Relaxed structures: Sr2TlSbO6

One point defect at a time was put into Sr2TlSbO6: O vacancy; Sr vacancy; H interstitial. The perfect cell has 30 atoms. Its lattice was held, and the atoms relaxed.

A neutral O vacancy in Sr2TlSbO6 (R-3), 30-atom cell, relaxed in r2SCAN:
29
Lattice="-5.8966 0 0 2.9483 5.1066 0 0 0 -13.9855" pbc="T T T"
Sr -2.896 1.718 -12.982
O -1.606 3.825 -12.737
O 1.191 4.584 -12.717
O 0.497 1.755 -12.601
Sb -0.008 3.418 -11.666
Sr -0.056 0.033 -10.69
O -1.22 2.268 -10.478
O -0.528 4.943 -10.478
O 1.48 3.101 -10.368
Tl -3.065 1.664 -9.352
O -5.06 1.009 -8.389
Sr -0.202 3.344 -8.351
O -1.894 0.305 -7.892
O -2.901 3.263 -7.77
Sb -0.115 0 -7.068
O -1.618 4.637 -5.868
O -0.566 1.356 -5.776
Sr -2.9 1.667 -5.649
Tl 0.361 3.511 -5.031
Sr -5.688 0.081 -3.532
O -4.329 2.128 -3.471
O -2.323 0.165 -3.362
O -1.58 2.936 -3.427
Sb -2.764 1.783 -2.339
Sr 0.126 3.502 -1.46
O -3.937 0.625 -1.152
O -3.307 3.353 -1.213
O -1.253 1.454 -1.071
Tl -5.803 0.053 -0.056

A neutral O vacancy in Sr2TlSbO6 (R-3), 30-atom cell, relaxed in PBEsol:
29
Lattice="-5.9002 0 0 2.9501 5.1097 0 0 0 -13.9333" pbc="T T T"
Sr -2.891 1.73 -12.958
O -1.639 3.83 -12.669
O 1.181 4.628 -12.658
O 0.533 1.758 -12.55
Sb -0.009 3.426 -11.622
Sr -0.057 0.041 -10.671
O -1.216 2.24 -10.444
O -0.566 4.921 -10.391
O 1.483 3.138 -10.299
Tl -3.074 1.666 -9.321
O -5.104 1.033 -8.38
Sr -0.217 3.349 -8.337
O -1.93 0.293 -7.827
O -2.879 3.243 -7.711
Sb 2.83 5.109 -7.041
O -1.583 4.676 -5.853
O -0.579 1.337 -5.713
Sr -2.907 1.639 -5.646
Tl 0.346 3.492 -5.025
Sr -5.68 0.08 -3.548
O -4.33 2.113 -3.476
O -2.285 0.158 -3.36
O -1.578 2.968 -3.417
Sb -2.754 1.782 -2.339
Sr 0.138 3.508 -1.495
O -3.912 0.593 -1.15
O -3.335 3.336 -1.186
O -1.234 1.49 -1.053
Tl -5.799 0.057 -0.07

A neutral Sr vacancy in Sr2TlSbO6 (R-3), 30-atom cell, spin-polarized, relaxed in r2SCAN:
29
Lattice="-5.8966 0 0 2.9483 5.1066 0 0 0 -13.9855" pbc="T T T"
Tl 0 0 -13.855
Sr -2.948 1.702 -12.901
O 0.499 1.923 -12.919
O -1.533 3.713 -12.919
O 1.034 4.577 -12.919
Sb 0 3.404 -11.726
O -1.135 2.304 -10.523
O 1.521 2.972 -10.523
O -0.386 4.938 -10.523
Tl -2.948 1.702 -9.364
Sr 0 3.404 -8.329
O -1.688 0.446 -7.962
O -4.666 1.239 -7.962
O -2.491 3.421 -7.962
Sb 0 0 -7.023
O -0.444 1.538 -5.813
Sr -2.948 1.702 -5.841
O 1.839 3.953 -5.813
O -1.395 4.722 -5.813
Tl 0 3.404 -4.696
Sr 0 0 -3.507
O -2.514 0.117 -3.45
O -4.538 2.119 -3.45
O -1.793 2.871 -3.45
Sb -2.948 1.702 -2.325
O -4.117 0.542 -1.212
O -1.359 1.27 -1.212
O -3.369 3.294 -1.212
Sr 0 3.404 -1.167

A neutral Sr vacancy in Sr2TlSbO6 (R-3), 30-atom cell, spin-polarized, relaxed in PBEsol:
29
Lattice="-5.9002 0 0 2.9501 5.1097 0 0 0 -13.9333" pbc="T T T"
Tl 0 0 -13.788
O 0.525 1.938 -12.908
O -1.534 3.686 -12.908
O 1.009 4.596 -12.908
Sr -2.95 1.703 -12.848
Sb 0 3.406 -11.68
O -1.133 2.284 -10.49
O 1.539 2.986 -10.49
O -0.406 4.949 -10.49
Tl -2.95 1.703 -9.34
Sr 0 3.406 -8.363
O -1.72 0.421 -7.907
O -4.676 1.279 -7.907
O -2.455 3.41 -7.907
Sb 0 0 -6.991
O -0.477 1.519 -5.75
Sr -2.95 1.703 -5.83
O 1.873 3.937 -5.75
O -1.396 4.764 -5.75
Tl 0 3.406 -4.694
Sr 0 0 -3.505
O -2.493 0.111 -3.436
O -4.558 2.103 -3.436
O -1.8 2.895 -3.436
Sb -2.95 1.703 -2.317
O -4.112 0.522 -1.204
O -1.346 1.288 -1.204
O -3.392 3.301 -1.204
Sr 0 3.406 -1.159

A neutral H interstitial in Sr2TlSbO6 (R-3), 30-atom cell, relaxed in r2SCAN:
31
Lattice="-5.8966 0 0 2.9483 5.1066 0 0 0 -13.9855" pbc="T T T"
Sr -2.956 1.562 -12.879
O 1.135 4.476 -12.769
O 0.381 1.673 -12.742
O -1.56 3.663 -12.544
Sb 0.118 3.267 -11.555
O -3.988 2.769 -10.828
Sr -2.806 4.911 -10.711
O -0.228 4.81 -10.334
O -0.708 2.097 -10.142
Tl -2.817 1.751 -9.327
H 0.348 1.539 -8.908
O -2.735 3.845 -8.354
O -4.981 1.363 -8.11
Sr -0.178 3.689 -7.992
O -1.879 0.677 -7.69
Sb -0.171 0.011 -6.903
O -1.423 4.638 -6.005
O 1.703 3.816 -5.887
O -0.44 1.454 -5.59
Sr -3.014 1.671 -5.62
Tl -0.088 3.374 -4.543
O -2.597 0.191 -3.584
Sr -0.087 0.022 -3.461
O -1.978 2.902 -3.424
O -4.662 2.124 -3.198
Sb -2.977 1.621 -2.271
O -1.289 1.132 -1.337
O -3.998 0.334 -1.14
Sr 0.032 3.225 -0.983
O -3.361 3.029 -0.947
Tl -2.917 4.962 -0.005

A neutral H interstitial in Sr2TlSbO6 (R-3), 30-atom cell, relaxed in PBEsol:
31
Lattice="-5.9002 0 0 2.9501 5.1097 0 0 0 -13.9333" pbc="T T T"
Sr -2.941 1.551 -12.833
O 0.424 1.653 -12.69
O 1.162 4.492 -12.69
O -1.541 3.635 -12.507
Sb 0.136 3.253 -11.495
O -3.942 2.754 -10.799
Sr -2.776 4.886 -10.679
O -0.244 4.774 -10.25
O -0.694 2.053 -10.083
Tl -2.837 1.728 -9.281
H 0.273 1.577 -8.952
O -2.721 3.827 -8.327
O -5.021 1.371 -8.139
Sr -0.201 3.675 -7.91
O -1.932 0.656 -7.655
Sb -0.176 0.029 -6.899
O -1.431 4.692 -5.962
O 1.705 3.832 -5.856
O -0.474 1.511 -5.609
Sr -3.02 1.697 -5.602
Tl -0.096 3.396 -4.502
O -2.576 0.226 -3.608
Sr -0.1 0.051 -3.503
O -2.019 2.944 -3.427
O 1.206 2.117 -3.161
Sb -2.976 1.629 -2.26
O -1.257 1.15 -1.349
O -3.951 0.305 -1.111
O -3.378 3.012 -0.901
Sr 0.049 3.209 -0.935
Tl -2.903 4.961 -0.024
